Relaxed surfaces of SHf (P63/mmc)

Miller indices refer to the conventional cell with roughly a = 3.4 Å, c = 6.9 Å. A slab's termination, or an adsorbate's site, needn't be the most stable one. Unless it was free, the lattice is the bulk crystal's, which may come from another functional.

A (10-11) slab (24 Hf and 24 S atoms), relaxed in r2SCAN with the first 18 atoms held:
48
Lattice="3.3854 0 0 0 15.1871 0 0 0 31.2268" pbc="T T F"
S 1.693 5.33 12.909
S 0 12.923 12.909
Hf 1.693 2.96 14.036
Hf 0 10.553 14.036
S 0 0.967 14.261
S 1.693 8.561 14.261
Hf 0 6.568 14.487
Hf 1.693 14.161 14.487
S 0 4.198 15.613
S 1.693 11.791 15.613
Hf 0 1.828 16.74
Hf 1.693 9.421 16.74
S 0 7.429 16.966
S 1.693 15.022 16.966
Hf 1.693 5.436 17.191
Hf 0 13.029 17.191
S 1.693 3.066 18.318
S 0 10.659 18.318
S 0 0.207 7.504
S 1.693 11.485 7.644
Hf 0 13.158 8.622
S 0 3.385 8.719
Hf 1.693 5.393 9.025
S 0 7.469 9.006
Hf 1.693 1.279 9.081
Hf 0 10.057 9.157
S 1.693 14.053 10.301
Hf 1.693 7.47 11.055
Hf 0 4.197 11.293
Hf 1.693 11.439 11.318
S 1.693 2.143 11.564
S 0 9.489 11.696
Hf 0 0.146 11.761
Hf 1.693 0.656 19.466
S 1.693 6.501 19.531
S 0 13.846 19.663
Hf 0 4.55 19.909
Hf 1.693 11.792 19.933
Hf 0 8.519 20.172
S 0 1.936 20.926
Hf 1.693 5.932 22.069
Hf 0 14.711 22.146
S 1.693 8.521 22.221
Hf 0 10.596 22.202
S 1.693 12.604 22.507
Hf 1.693 2.832 22.605
S 0 4.504 23.583
S 1.693 0.595 23.723

A (10-11) slab (12 Hf and 12 S atoms), relaxed in r2SCAN with the first 8 atoms held:
24
Lattice="3.3854 0 0 1.6927 7.5936 0 0 0 30.1" pbc="T T F"
S 1.693 5.33 12.909
Hf 1.693 2.96 14.036
S 3.385 0.967 14.261
Hf 3.385 6.568 14.487
S 3.385 4.198 15.613
Hf 3.385 1.828 16.74
S 3.385 7.429 16.966
Hf 1.693 5.436 17.191
S 3.385 0.004 7.566
S 3.385 3.35 8.687
Hf 1.693 5.35 8.822
Hf 1.693 1.176 9.04
S 3.385 6.503 10.326
Hf 3.385 4.082 11.286
S 1.693 2.134 11.524
Hf 3.385 0.167 11.784
S 1.693 2.988 18.355
S 1.693 6.426 19.513
Hf 3.385 4.359 19.876
Hf 1.693 0.847 20.025
Hf 1.693 5.924 22.018
S 3.385 0.898 22.075
Hf 1.693 2.92 22.245
S 3.385 4.484 23.482

A (10-13) slab (28 Hf and 28 S atoms), relaxed in r2SCAN:
56
Lattice="6.7707 0 0 1.6927 11.2439 0 0 0 27.7852" pbc="T T F"
S 6.701 1.111 7.581
S 1.676 5.632 7.603
S 5.116 5.559 7.71
Hf 6.849 3.588 8.356
Hf 3.303 3.768 8.449
S 3.381 9.194 9.156
S 6.766 9.206 9.159
Hf 3.352 6.63 9.327
Hf 6.815 6.675 9.258
Hf 1.677 0.508 9.406
Hf 5.079 0.524 9.465
S 3.352 2.136 10.391
S 6.791 2.13 10.5
Hf 5.069 3.94 10.947
Hf 1.699 4.001 11.013
Hf 1.691 9.279 11.135
Hf 5.069 9.286 11.135
S 1.668 6.687 11.205
S 5.102 6.662 11.177
S 3.37 11.102 12.047
S 6.783 11.088 12.073
Hf 3.39 1.713 12.871
Hf 6.77 1.735 12.95
S 3.419 4.379 12.967
S 6.735 4.389 12.971
Hf 3.392 7.014 13.09
Hf 6.763 7.026 13.123
S 1.693 8.839 13.893
S 5.078 8.839 13.893
Hf 3.393 10.653 14.662
Hf 6.764 10.664 14.695
S 1.729 2.045 14.814
S 5.044 2.056 14.818
Hf 1.693 4.699 14.835
Hf 5.074 4.721 14.914
S 3.373 6.591 15.712
S 6.786 6.577 15.738
S 1.717 10.991 16.58
S 5.054 11.016 16.608
Hf 1.694 8.399 16.65
Hf 5.087 8.392 16.65
Hf 6.764 2.434 16.772
Hf 3.394 2.494 16.838
S 1.672 4.304 17.285
S 5.112 4.298 17.394
Hf 3.384 5.91 18.321
Hf 6.786 5.926 18.379
Hf 3.341 11.004 18.527
Hf 6.804 11.048 18.458
S 3.39 8.472 18.627
S 6.775 8.484 18.63
Hf 5.161 2.666 19.336
Hf 1.614 2.846 19.43
S 3.347 0.876 20.075
S 6.788 0.803 20.182
S 1.762 5.323 20.204

A (10-12) slab (28 Hf and 28 S atoms), relaxed in r2SCAN with the first 26 atoms held:
56
Lattice="3.3854 0 0 0 18.2701 0 0 0 30.7368" pbc="T T F"
Hf 1.693 6.087 11.996
Hf 1.693 15.222 11.996
S 1.693 3.489 12.371
S 0 8.057 12.371
S 1.693 12.624 12.371
S 0 17.192 12.371
Hf 1.693 0.892 12.746
Hf 1.693 10.027 12.746
Hf 0 4.205 14.244
Hf 0 13.34 14.244
S 0 1.608 14.619
S 1.693 6.175 14.619
S 0 10.743 14.619
S 1.693 15.31 14.619
Hf 0 8.145 14.994
Hf 0 17.28 14.994
Hf 1.693 2.323 16.492
Hf 1.693 11.458 16.492
S 0 4.293 16.867
S 1.693 8.861 16.867
S 0 13.428 16.867
S 1.693 17.996 16.867
Hf 1.693 6.263 17.242
Hf 1.693 15.398 17.242
Hf 0 0.441 18.741
Hf 0 9.576 18.741
S 0 3.006 7.371
S 0 12.539 7.699
S 1.693 16.692 7.715
Hf 1.693 1.053 7.861
S 1.693 7.218 7.874
Hf 1.693 4.698 8.372
Hf 1.693 14.169 8.468
Hf 0 17.08 9.636
Hf 0 7.832 9.651
Hf 0 2.682 10.093
S 1.693 9.948 10.085
S 0 5.297 10.227
S 1.693 0.682 10.265
Hf 0 11.943 10.322
S 0 14.571 10.267
S 1.693 2.393 18.996
S 0 6.927 19.046
S 1.693 11.564 19.035
S 0 16.131 18.983
Hf 0 4.374 19.584
Hf 0 12.99 20.419
Hf 1.693 7.03 20.916
Hf 1.693 16.282 20.879
Hf 1.693 10.189 21.292
S 0 0.147 21.404
Hf 1.693 2.13 21.399
S 1.693 4.629 21.576
S 0 8.384 22.315
S 1.693 12.511 22.385
Hf 0 14.566 22.759
